Relaxed structures: MgI2 on ZrSSe

In the stack, the two sheets are strained by up to about 3% to share a cell.

The stack (I14Mg7S9Se9Zr9), relaxed in r2SCAN+rVV10:
48
Lattice="11.1021 0 0 -5.551 9.6147 0 0 0 24.0528" pbc="T T F"
S 0 2.136 6.984
S 3.699 2.136 6.981
S 7.404 2.137 6.981
S -1.849 5.343 6.984
S 1.85 5.342 6.985
S 5.55 5.344 6.982
S -3.701 8.546 6.984
S 0.001 8.544 6.983
S 3.703 8.546 6.983
Zr 0 0 8.39
Zr 3.701 0 8.387
Zr 7.404 0 8.386
Zr -1.851 3.206 8.387
Zr 1.849 3.204 8.388
Zr 5.551 3.206 8.384
Zr -3.7 6.412 8.389
Zr 0.001 6.41 8.389
Zr 3.702 6.41 8.389
Se 1.853 1.065 10.024
Se 5.555 1.068 10.007
Se 9.253 1.073 10.021
Se -0.001 4.274 10.027
Se 3.698 4.269 10.016
Se 7.397 4.276 10.014
Se -1.849 7.478 10.026
Se 1.853 7.479 10.025
Se 5.549 7.478 10.028
I 5.062 1.087 13.726
I 1.101 2.462 13.709
I 8.246 3.829 13.718
I 4.281 5.211 13.715
I 0.309 6.579 13.708
I -3.655 7.956 13.705
I 3.48 9.319 13.712
Mg 0.308 0.163 15.381
Mg 7.438 1.548 15.385
Mg 3.482 2.917 15.383
Mg -0.482 4.29 15.372
Mg 6.653 5.67 15.378
Mg 2.694 7.029 15.386
Mg -1.281 8.41 15.377
I 2.688 0.628 17.044
I 9.826 2.001 17.042
I 5.861 3.377 17.044
I 1.896 4.748 17.043
I -2.069 6.122 17.042
I 5.069 7.496 17.045
I 1.103 8.868 17.042
